Relaxed surfaces of Ta2V2C3 (R-3m)

Miller indices refer to the conventional cell with roughly a = 3.0 Å, c = 28.2 Å. A slab's termination, or an adsorbate's site, needn't be the most stable one. Unless it was free, the lattice is the bulk crystal's, which may come from another functional.

A (10-17) slab (15 C, 10 Ta and 10 V atoms), relaxed in r2SCAN:
35
Lattice="3.0501 0 0 -1.5251 11.4683 0 0 0 24.2823" pbc="T T F"
C 1.525 2.856 7.572
C 0 11.148 7.632
C 1.525 6.069 7.684
Ta 0 1.291 7.764
Ta 0 4.415 7.793
V 1.525 9.889 7.85
V 0 7.372 8.005
V 0 11.304 9.814
C 0 1.157 9.886
Ta 1.525 2.719 9.91
C 0 4.323 9.863
Ta 1.525 5.942 9.966
C 0 7.523 9.981
V 1.525 8.88 10.122
V 0 1.272 11.965
C 1.525 2.586 12.099
Ta 0 4.188 12.105
C 1.525 5.79 12.141
Ta 0 7.392 12.177
C 1.525 8.993 12.183
V 0 10.307 12.317
V 1.525 2.7 14.161
C 0 4.056 14.301
Ta 1.525 5.637 14.316
C 0 7.257 14.419
Ta 1.525 8.86 14.372
C 0 10.422 14.396
V 0 0.276 14.468
V 0 4.207 16.277
V 1.525 1.69 16.432
Ta 0 7.164 16.49
Ta 0 10.288 16.518
C 1.525 5.51 16.598
C 0 0.432 16.651
C 1.525 8.723 16.711

A (10-17) slab with CTa2V2 beyond the crystal's formula (28 C, 20 Ta and 20 V atoms), relaxed in r2SCAN:
68
Lattice="6.1003 0 0 -1.5251 11.4683 0 0 0 24.2823" pbc="T T F"
C 1.525 2.876 7.487
C 0 11.198 7.645
C 3.051 11.197 7.601
C 4.575 6.049 7.654
C 1.526 6.058 7.67
Ta 0.038 1.248 7.758
Ta 3.012 1.247 7.758
Ta 0.047 4.508 7.78
Ta 3.004 4.509 7.78
V 1.535 9.916 7.882
V 4.568 9.914 7.88
V -0.008 7.371 8.016
V 3.057 7.377 8.019
V 0.001 11.316 9.828
V 3.051 11.319 9.798
C 0.004 1.167 9.885
C 3.048 1.168 9.884
Ta 4.576 2.739 9.922
Ta 1.526 2.752 9.88
C -0.002 4.336 9.867
C 3.052 4.336 9.867
Ta 1.524 5.931 9.962
Ta 4.576 5.929 9.952
C -0.001 7.535 9.986
C 3.051 7.532 9.988
V 1.526 8.899 10.145
V 4.574 8.898 10.15
V 3.047 1.265 11.946
V 0.004 1.266 11.951
C 1.526 2.591 12.077
C 4.575 2.591 12.069
Ta 0.002 4.193 12.1
Ta 3.048 4.194 12.101
C 1.525 5.79 12.141
C 4.575 5.79 12.141
Ta 0.002 7.386 12.181
Ta 3.048 7.387 12.182
C 1.524 8.989 12.205
C 4.575 8.988 12.213
V 0.003 10.315 12.337
V 3.046 10.314 12.332
V 1.524 2.681 14.138
V 4.576 2.682 14.132
C -0.001 4.047 14.294
C 3.051 4.044 14.296
Ta 1.526 5.649 14.321
Ta 4.575 5.65 14.33
C -0.002 7.243 14.415
C 3.052 7.244 14.415
Ta 1.525 8.828 14.402
Ta 4.575 8.84 14.36
C 0.002 10.412 14.399
C 3.047 10.413 14.397
V -0.001 0.261 14.485
V 3.05 0.263 14.454
V -0.007 4.202 16.263
V 3.058 4.208 16.266
V 1.516 1.664 16.401
V 4.583 1.665 16.402
Ta 0.046 7.071 16.502
Ta 3.003 7.071 16.503
Ta 0.038 10.333 16.525
Ta 3.012 10.332 16.524
C 3.05 0.382 16.637
C 1.525 5.522 16.612
C 4.575 5.53 16.629
C -0.001 0.383 16.681
C 1.525 8.703 16.795

A (10-17) slab with CTa2 beyond the crystal's formula (28 C, 20 Ta and 18 V atoms), relaxed in r2SCAN:
66
Lattice="3.0501 0 0 0 22.9365 0 0 0 24.2823" pbc="T T F"
C 1.525 2.822 7.552
C 1.525 6.041 7.624
C 0 14.256 7.628
C 1.525 22.582 7.642
C 0 17.494 7.714
Ta 0 1.259 7.762
Ta 0 4.37 7.764
Ta 1.525 12.816 7.827
V 0 7.28 7.943
Ta 1.525 15.888 7.853
V 0 21.328 7.87
V 1.525 18.804 8.042
C 0 4.318 9.836
V 1.525 22.757 9.824
C 0 1.145 9.883
Ta 1.525 2.712 9.897
Ta 1.525 5.955 9.905
C 0 7.568 9.899
V 0 11.271 9.892
C 1.525 12.578 9.924
C 1.525 15.778 9.936
Ta 0 14.177 9.974
Ta 0 17.391 10.005
C 1.525 18.974 10.018
V 1.525 8.922 10.118
V 0 20.334 10.148
V 0 1.272 11.958
V 1.525 12.717 12.002
C 1.525 2.593 12.079
Ta 0 4.202 12.073
C 1.525 5.797 12.09
Ta 0 7.393 12.102
C 1.525 8.989 12.113
C 0 14.058 12.169
Ta 1.525 15.654 12.18
C 0 17.25 12.193
Ta 1.525 18.845 12.209
C 0 20.455 12.203
V 0 10.331 12.28
V 1.525 21.776 12.324
V 1.525 2.713 14.135
V 0 14.126 14.164
C 0 4.073 14.265
Ta 1.525 5.657 14.277
C 0 7.27 14.346
Ta 1.525 8.871 14.308
C 0 10.47 14.359
V 1.525 11.777 14.391
C 1.525 15.48 14.384
Ta 0 17.093 14.378
C 1.525 18.73 14.446
Ta 0 20.336 14.385
C 1.525 21.902 14.4
V 0 0.29 14.458
V 0 4.243 16.241
V 1.525 15.768 16.339
V 1.525 1.719 16.413
Ta 0 7.16 16.429
Ta 0 10.232 16.456
Ta 1.525 18.678 16.519
Ta 1.525 21.788 16.521
C 0 0.465 16.64
C 1.525 5.553 16.568
C 1.525 8.792 16.655
C 0 17.007 16.658
C 0 20.226 16.73
